Relaxed structures from a DFT study of W(CO)6 adsorbed on 4H-SiC(0001), with one OH on each top Si atom

They can include metastable forms and reference structures, such as a clean host or a free molecule. Learned potentials proposed many of the starting structures, and made any amorphous part.

A slab (C54H24O18Si48W), relaxed in r2SCAN+rVV10 with the first 36 atoms held:
145
Lattice="10.6518 0 0 -5.3259 9.2248 0 0 0 32" pbc="T T F"
H 0 0 5
H 5.326 0 5
H 2.663 1.538 5
H 7.989 1.538 5
H 0 3.075 5
H 5.326 3.075 5
H -2.663 4.613 5
H 2.663 4.613 5
H 0 6.15 5
H 5.326 6.15 5
H -2.663 7.688 5
H 2.663 7.688 5
C 0 0 6.098
C 5.326 0 6.098
C 2.663 1.537 6.098
C 7.989 1.537 6.098
C 0 3.075 6.098
C 5.326 3.075 6.098
C -2.663 4.612 6.098
C 2.663 4.612 6.098
C 0 6.15 6.098
C 5.326 6.15 6.098
C -2.663 7.687 6.098
C 2.663 7.687 6.098
Si 3.551 0 6.729
Si 8.877 0 6.729
Si 0.888 1.537 6.729
Si 6.213 1.537 6.729
Si -1.775 3.075 6.729
Si 3.551 3.075 6.729
Si 0.888 4.612 6.729
Si 6.213 4.612 6.729
Si -1.775 6.15 6.729
Si 3.551 6.15 6.729
Si -4.438 7.687 6.729
Si 0.888 7.687 6.729
C 3.551 0.001 8.617
C 8.877 0.001 8.617
C 0.888 1.536 8.617
C 6.214 1.536 8.617
C -1.775 3.076 8.617
C 3.551 3.076 8.617
C 0.888 4.611 8.617
C 6.214 4.611 8.617
C -1.775 6.151 8.617
C 3.551 6.151 8.617
C -4.438 7.686 8.617
C 0.888 7.686 8.617
Si 2.663 1.539 9.247
Si 7.989 1.539 9.245
Si 0.001 3.074 9.246
Si 5.326 3.073 9.247
Si -2.663 4.614 9.246
Si 2.664 4.614 9.247
Si 0.001 6.149 9.246
Si 5.326 6.148 9.246
Si -2.662 7.689 9.246
Si 2.663 7.689 9.246
Si -5.325 9.223 9.246
Si 0 9.223 9.246
C 2.664 1.542 11.131
C 7.99 1.542 11.128
C 0.001 3.071 11.129
C 5.326 3.07 11.13
C -2.662 4.617 11.129
C 2.664 4.617 11.13
C 0.001 6.146 11.13
C 5.327 6.145 11.13
C -2.662 7.692 11.13
C 2.663 7.692 11.129
C 0 9.221 11.13
C 5.327 9.22 11.13
Si 1.776 0.007 11.766
Si 7.102 0.007 11.763
Si 4.439 1.531 11.766
Si 9.765 1.531 11.762
Si 1.777 3.082 11.766
Si 7.102 3.082 11.764
Si -0.887 4.606 11.764
Si 4.439 4.606 11.766
Si -3.55 6.157 11.764
Si 1.776 6.156 11.765
Si -0.887 7.681 11.765
Si 4.438 7.68 11.764
C 1.781 0.017 13.659
C 7.108 0.019 13.654
C 4.444 1.521 13.658
C 9.772 1.521 13.653
C 1.782 3.092 13.658
C 7.108 3.092 13.655
C -0.881 4.596 13.654
C 4.445 4.595 13.657
C -3.544 6.167 13.655
C 1.781 6.167 13.658
C -0.881 7.671 13.657
C 4.443 7.669 13.656
Si 2.675 1.558 14.27
Si 8.004 1.559 14.261
Si 0.013 3.057 14.263
Si 5.34 3.055 14.267
Si -2.649 4.632 14.264
Si 2.677 4.632 14.268
Si 0.013 6.13 14.267
Si 5.34 6.129 14.266
Si -2.65 7.707 14.267
Si 2.675 7.708 14.263
Si -5.315 9.205 14.262
Si 0.014 9.206 14.263
O 2.788 1.623 15.917
O 8.116 1.636 15.91
O 0.109 2.983 15.91
O 5.455 2.979 15.914
O -2.546 4.709 15.913
O 2.788 4.708 15.914
O 0.112 6.055 15.916
O 5.456 6.058 15.913
O -2.548 7.782 15.916
O 2.765 7.798 15.915
O -5.233 9.12 15.913
O 0.129 9.125 15.912
H 7.312 1.982 16.329
H -0.693 2.618 16.315
H 4.662 2.617 16.34
H 1.993 5.063 16.339
H 7.304 5.069 16.323
H -0.688 5.685 16.322
H 4.665 5.701 16.347
H -3.349 8.145 16.326
H 1.953 8.167 16.301
H 4.608 8.748 16.297
H -0.674 8.778 16.332
H 1.993 1.962 16.356
O 6.837 1.225 18.544
O 0.856 1.392 18.48
O 3.955 6.437 18.492
C 0.028 0.848 19.049
C 7.718 0.745 19.092
C 3.945 7.433 19.053
W 3.918 9.144 20.185
C 5.409 8.351 21.342
C 9.207 1.561 21.406
C 2.522 8.257 21.39
O -4.414 7.914 21.996
O 9.185 2.468 22.1
O 1.746 7.766 22.069

A slab (C54H24O18Si48W), relaxed in r2SCAN+rVV10 with the first 36 atoms held:
145
Lattice="10.6518 0 0 -5.3259 9.2248 0 0 0 32" pbc="T T F"
H 0 0 5
H 5.326 0 5
H 2.663 1.538 5
H 7.989 1.538 5
H 0 3.075 5
H 5.326 3.075 5
H -2.663 4.613 5
H 2.663 4.613 5
H 0 6.15 5
H 5.326 6.15 5
H -2.663 7.688 5
H 2.663 7.688 5
C 0 0 6.098
C 5.326 0 6.098
C 2.663 1.537 6.098
C 7.989 1.537 6.098
C 0 3.075 6.098
C 5.326 3.075 6.098
C -2.663 4.612 6.098
C 2.663 4.612 6.098
C 0 6.15 6.098
C 5.326 6.15 6.098
C -2.663 7.687 6.098
C 2.663 7.687 6.098
Si 3.551 0 6.729
Si 8.877 0 6.729
Si 0.888 1.537 6.729
Si 6.213 1.537 6.729
Si -1.775 3.075 6.729
Si 3.551 3.075 6.729
Si 0.888 4.612 6.729
Si 6.213 4.612 6.729
Si -1.775 6.15 6.729
Si 3.551 6.15 6.729
Si -4.438 7.687 6.729
Si 0.888 7.687 6.729
C 3.551 0.001 8.617
C 8.877 0.001 8.617
C 0.888 1.536 8.617
C 6.214 1.536 8.617
C -1.775 3.076 8.617
C 3.551 3.076 8.617
C 0.888 4.611 8.617
C 6.214 4.611 8.617
C -1.775 6.151 8.617
C 3.551 6.151 8.617
C -4.438 7.686 8.617
C 0.888 7.686 8.617
Si 2.663 1.539 9.246
Si 7.989 1.539 9.247
Si 0 3.073 9.246
Si 5.326 3.074 9.247
Si -2.663 4.614 9.246
Si 2.663 4.614 9.246
Si 0 6.148 9.246
Si 5.326 6.148 9.246
Si -2.663 7.689 9.245
Si 2.663 7.689 9.246
Si -5.326 9.223 9.246
Si 0.001 9.223 9.246
C 2.664 1.542 11.128
C 7.989 1.542 11.13
C 0 3.07 11.129
C 5.327 3.071 11.13
C -2.663 4.616 11.13
C 2.663 4.617 11.129
C 0 6.145 11.129
C 5.327 6.146 11.129
C -2.662 7.692 11.128
C 2.663 7.692 11.13
C 0.001 9.22 11.129
C 5.326 9.22 11.129
Si 1.776 0.006 11.763
Si 7.102 0.006 11.765
Si 4.439 1.531 11.763
Si 9.765 1.531 11.764
Si 1.776 3.081 11.763
Si 7.101 3.081 11.767
Si -0.887 4.606 11.765
Si 4.438 4.607 11.765
Si -3.55 6.156 11.763
Si 1.776 6.156 11.764
Si -0.887 7.681 11.763
Si 4.439 7.681 11.764
C 1.781 0.016 13.654
C 7.107 0.016 13.657
C 4.446 1.521 13.653
C 9.77 1.521 13.655
C 1.782 3.091 13.653
C 7.106 3.091 13.662
C -0.881 4.595 13.657
C 4.443 4.598 13.657
C -3.543 6.166 13.654
C 1.781 6.166 13.656
C -0.882 7.67 13.655
C 4.444 7.671 13.656
Si 2.677 1.556 14.259
Si 8.003 1.555 14.267
Si 0.014 3.054 14.265
Si 5.336 3.058 14.267
Si -2.65 4.632 14.267
Si 2.674 4.631 14.266
Si 0.012 6.13 14.264
Si 5.341 6.132 14.263
Si -2.65 7.707 14.264
Si 2.676 7.706 14.266
Si -5.313 9.206 14.264
Si 0.012 9.205 14.262
O 2.786 1.631 15.908
O 8.127 1.616 15.913
O 0.118 2.978 15.913
O 5.409 2.982 15.918
O -2.55 4.714 15.916
O 2.761 4.701 15.915
O 0.111 6.054 15.915
O 5.469 6.069 15.908
O -2.548 7.786 15.913
O 2.783 7.775 15.915
O -5.2 9.137 15.912
O 0.11 9.125 15.911
H 1.971 1.954 16.325
H -0.671 2.593 16.327
H 4.597 2.603 16.294
H 1.963 5.085 16.313
H 7.305 5.097 16.317
H -0.687 5.677 16.319
H -3.352 8.147 16.32
H 1.986 8.137 16.333
H -0.688 8.748 16.314
H 4.65 8.793 16.335
H 7.323 1.91 16.367
H 4.665 5.777 16.362
O 6.326 1.49 18.483
O 4.119 5.546 18.545
O 1.611 1.701 18.631
C 5.497 1.986 19.094
C 4.105 4.571 19.142
C 2.517 2.116 19.191
W 4.079 2.87 20.282
C 4.05 1.186 21.449
C 5.592 3.641 21.427
C 2.72 3.757 21.531
O 4.034 0.247 22.099
O 6.432 4.074 22.068
O 1.967 4.254 22.232

A slab (C54H24O18Si48W), relaxed in r2SCAN+rVV10 with the first 36 atoms held:
145
Lattice="10.6518 0 0 -5.3259 9.2248 0 0 0 32" pbc="T T F"
H 0 0 5
H 5.326 0 5
H 2.663 1.538 5
H 7.989 1.538 5
H 0 3.075 5
H 5.326 3.075 5
H -2.663 4.613 5
H 2.663 4.613 5
H 0 6.15 5
H 5.326 6.15 5
H -2.663 7.688 5
H 2.663 7.688 5
C 0 0 6.098
C 5.326 0 6.098
C 2.663 1.537 6.098
C 7.989 1.537 6.098
C 0 3.075 6.098
C 5.326 3.075 6.098
C -2.663 4.612 6.098
C 2.663 4.612 6.098
C 0 6.15 6.098
C 5.326 6.15 6.098
C -2.663 7.687 6.098
C 2.663 7.687 6.098
Si 3.551 0 6.729
Si 8.877 0 6.729
Si 0.888 1.537 6.729
Si 6.213 1.537 6.729
Si -1.775 3.075 6.729
Si 3.551 3.075 6.729
Si 0.888 4.612 6.729
Si 6.213 4.612 6.729
Si -1.775 6.15 6.729
Si 3.551 6.15 6.729
Si -4.438 7.687 6.729
Si 0.888 7.687 6.729
C 3.551 0.001 8.617
C 8.877 0.001 8.617
C 0.888 1.536 8.617
C 6.214 1.536 8.617
C -1.775 3.076 8.617
C 3.551 3.076 8.617
C 0.888 4.611 8.617
C 6.214 4.611 8.617
C -1.775 6.151 8.617
C 3.551 6.151 8.617
C -4.438 7.686 8.617
C 0.888 7.686 8.617
Si 2.664 1.539 9.246
Si 7.989 1.539 9.247
Si 0 3.073 9.246
Si 5.326 3.073 9.246
Si -2.663 4.614 9.246
Si 2.663 4.614 9.246
Si 0 6.148 9.246
Si 5.326 6.148 9.245
Si -2.662 7.689 9.246
Si 2.663 7.689 9.246
Si -5.326 9.223 9.246
Si 0 9.223 9.247
C 2.664 1.542 11.129
C 7.989 1.542 11.13
C 0 3.07 11.13
C 5.327 3.07 11.13
C -2.663 4.616 11.129
C 2.663 4.617 11.128
C 0 6.145 11.13
C 5.326 6.145 11.128
C -2.662 7.692 11.128
C 2.663 7.692 11.13
C 0 9.22 11.131
C 5.326 9.22 11.129
Si 1.776 0.007 11.762
Si 7.102 0.007 11.767
Si 4.439 1.53 11.766
Si 9.764 1.531 11.765
Si 1.776 3.081 11.764
Si 7.102 3.081 11.766
Si -0.887 4.605 11.764
Si 4.438 4.605 11.762
Si -3.55 6.156 11.761
Si 1.776 6.156 11.763
Si -0.888 7.681 11.766
Si 4.439 7.681 11.764
C 1.781 0.018 13.652
C 7.107 0.018 13.66
C 4.444 1.519 13.658
C 9.77 1.52 13.657
C 1.781 3.092 13.657
C 7.107 3.093 13.659
C -0.881 4.594 13.655
C 4.443 4.595 13.652
C -3.545 6.167 13.65
C 1.782 6.167 13.654
C -0.883 7.669 13.659
C 4.445 7.669 13.657
Si 2.675 1.557 14.265
Si 8.002 1.558 14.27
Si 0.012 3.054 14.266
Si 5.337 3.055 14.265
Si -2.649 4.635 14.262
Si 2.676 4.633 14.264
Si 0.015 6.129 14.262
Si 5.34 6.128 14.259
Si -2.655 7.707 14.262
Si 2.676 7.707 14.267
Si -5.313 9.205 14.264
Si 0.012 9.204 14.271
O 2.771 1.632 15.915
O 8.122 1.638 15.916
O 0.108 2.976 15.916
O 5.432 2.983 15.912
O -2.555 4.732 15.912
O 2.78 4.713 15.913
O 5.446 6.039 15.908
O 0.129 6.05 15.909
O -2.582 7.786 15.913
O 2.784 7.777 15.914
O -5.197 9.128 15.913
O 0.121 9.127 15.918
H 1.974 2.01 16.319
H -0.686 2.587 16.316
H 4.641 2.599 16.323
H 1.986 5.095 16.319
H 7.29 5.114 16.295
H -0.67 5.697 16.328
H 4.636 5.686 16.312
H 1.991 8.143 16.335
H -3.373 8.206 16.289
H -0.658 8.741 16.347
H 4.673 8.75 16.343
H 7.34 2.006 16.355
O 7.132 3.271 18.495
O -1.043 7.243 18.496
O 4.963 7.493 18.498
C 7.156 4.265 19.058
C -1.919 6.779 19.065
C 5.784 6.93 19.06
W -3.44 5.979 20.185
C -2.046 5.079 21.384
C 5.721 5.205 21.355
C -3.369 7.629 21.393
O 4.892 4.774 22.012
O -1.271 4.581 22.06
O -3.328 8.544 22.076

A slab (C54H24O18Si48W), relaxed in r2SCAN+rVV10 with the first 36 atoms held:
145
Lattice="10.6518 0 0 -5.3259 9.2248 0 0 0 32" pbc="T T F"
H 0 0 5
H 5.326 0 5
H 2.663 1.538 5
H 7.989 1.538 5
H 0 3.075 5
H 5.326 3.075 5
H -2.663 4.613 5
H 2.663 4.613 5
H 0 6.15 5
H 5.326 6.15 5
H -2.663 7.688 5
H 2.663 7.688 5
C 0 0 6.098
C 5.326 0 6.098
C 2.663 1.537 6.098
C 7.989 1.537 6.098
C 0 3.075 6.098
C 5.326 3.075 6.098
C -2.663 4.612 6.098
C 2.663 4.612 6.098
C 0 6.15 6.098
C 5.326 6.15 6.098
C -2.663 7.687 6.098
C 2.663 7.687 6.098
Si 3.551 0 6.729
Si 8.877 0 6.729
Si 0.888 1.537 6.729
Si 6.213 1.537 6.729
Si -1.775 3.075 6.729
Si 3.551 3.075 6.729
Si 0.888 4.612 6.729
Si 6.213 4.612 6.729
Si -1.775 6.15 6.729
Si 3.551 6.15 6.729
Si -4.438 7.687 6.729
Si 0.888 7.687 6.729
C 3.551 0.001 8.617
C 8.877 0.001 8.617
C 0.888 1.536 8.617
C 6.214 1.536 8.617
C -1.775 3.076 8.617
C 3.551 3.076 8.617
C 0.888 4.611 8.617
C 6.214 4.611 8.617
C -1.775 6.151 8.617
C 3.551 6.151 8.617
C -4.438 7.686 8.617
C 0.888 7.686 8.617
Si 2.664 1.539 9.246
Si 7.989 1.539 9.246
Si 0 3.073 9.246
Si 5.326 3.073 9.247
Si -2.663 4.614 9.245
Si 2.663 4.614 9.246
Si 0 6.148 9.247
Si 5.326 6.148 9.246
Si -2.662 7.689 9.246
Si 2.663 7.689 9.246
Si -5.326 9.223 9.246
Si 0 9.223 9.246
C 2.664 1.542 11.129
C 7.989 1.542 11.13
C 0.001 3.07 11.129
C 5.326 3.07 11.13
C -2.662 4.616 11.128
C 2.663 4.617 11.129
C 0 6.145 11.13
C 5.326 6.145 11.128
C -2.662 7.692 11.128
C 2.663 7.692 11.129
C 0 9.22 11.13
C 5.326 9.22 11.129
Si 1.775 0.007 11.763
Si 7.101 0.006 11.764
Si 4.439 1.531 11.766
Si 9.764 1.531 11.764
Si 1.776 3.082 11.764
Si 7.101 3.082 11.765
Si -0.888 4.606 11.764
Si 4.439 4.606 11.764
Si -3.55 6.156 11.761
Si 1.776 6.156 11.765
Si -0.888 7.681 11.765
Si 4.438 7.681 11.764
C -3.544 6.166 13.649
C 1.78 0.018 13.654
C 7.106 0.016 13.655
C 4.445 1.52 13.659
C 9.77 1.521 13.656
C 1.782 3.092 13.654
C 7.107 3.093 13.657
C -0.882 4.595 13.657
C 4.444 4.596 13.656
C 1.781 6.167 13.658
C -0.883 7.67 13.658
C 4.444 7.671 13.655
Si 2.675 1.557 14.265
Si 8.001 1.556 14.264
Si 0.014 3.054 14.265
Si 5.338 3.056 14.268
Si -2.651 4.633 14.264
Si 2.676 4.632 14.266
Si 0.012 6.13 14.265
Si 5.34 6.131 14.259
Si -2.654 7.707 14.26
Si 2.676 7.708 14.266
Si -5.314 9.206 14.264
Si 0.013 9.204 14.269
O 2.774 1.634 15.914
O 8.104 1.629 15.91
O 0.131 2.983 15.911
O 5.442 2.984 15.917
O -2.563 4.724 15.918
O 2.783 4.706 15.914
O 0.106 6.051 15.915
O 5.462 6.061 15.906
O -2.573 7.779 15.909
O 2.779 7.785 15.915
O -5.211 9.133 15.913
O 0.128 9.128 15.916
H 1.977 2.01 16.32
H 7.305 1.99 16.326
H -0.651 2.614 16.349
H 4.638 2.629 16.33
H 1.987 5.071 16.33
H 7.286 5.124 16.293
H -0.699 5.682 16.31
H 4.679 5.691 16.343
H -3.365 8.179 16.303
H 1.982 8.16 16.323
H 4.639 8.776 16.326
H -0.652 8.753 16.352
O -1.386 2.919 18.502
O -1.137 7.573 18.5
O 5.348 5.249 18.708
C -1.794 3.795 19.111
C -1.661 6.748 19.092
C 6.361 5.292 19.234
W -2.525 5.312 20.277
C -0.803 5.278 21.382
C 7.331 3.919 21.547
C -3.272 6.804 21.465
O 0.156 5.251 22.004
O -3.694 7.635 22.126
O 6.894 3.144 22.264
